Relaxed structures from a DFT study of the aqueous cleavage of the Ge-Ge bond of GeH3-GeH3 (a cluster model of germanium) by HF; 3 further explicit waters

They can include metastable forms and fragments. Learned potentials proposed many of the starting structures.

The reactants' complex (1 F, 2 Ge, 13 H and 3 O atoms, singlet), relaxed in B3LYP-D4 in a continuum of water:
19
pbc="F F F"
Ge 1.466 -1.194 0.763
Ge 1.415 0.917 1.982
F -0.567 -0.385 -3.009
O -2.07 0.567 0.307
O -1.754 -1.569 -1.266
O -0.279 1.856 -1.349
H 2.747 -1.983 1.106
H 1.45 -0.946 -0.757
H 0.251 -2.073 1.122
H -0.001 1.219 2.516
H 1.837 2.08 1.06
H 2.381 0.879 3.184
H -1.056 -0.922 -2.288
H -1.414 1.115 -0.191
H -1.694 0.475 1.196
H -1.164 -2.202 -0.826
H -1.913 -0.846 -0.591
H 0.605 1.878 -0.95
H -0.241 1.134 -2.008

The products' complex (1 F, 2 Ge, 13 H and 3 O atoms, singlet), relaxed in B3LYP-D4 in a continuum of water:
19
pbc="F F F"
Ge -0.955 -1.183 1.585
Ge -1.259 2.229 -0.701
F -2.786 -0.864 1.586
O 2.371 -0.051 -0.436
O 1.456 -1.653 1.559
O 0.559 -0.857 -2.345
H -0.479 0.248 1.832
H -0.896 -2.164 2.757
H -0.82 -1.747 0.172
H -1.543 3.207 -1.856
H -1.757 0.826 -1.086
H -1.995 2.703 0.565
H 0.254 2.182 -0.429
H 2.145 0.867 -0.219
H -0.309 -0.694 -1.941
H 1.851 -1.054 0.87
H 1.865 -1.383 2.396
H 1.742 -0.296 -1.158
H 0.557 -0.316 -3.151
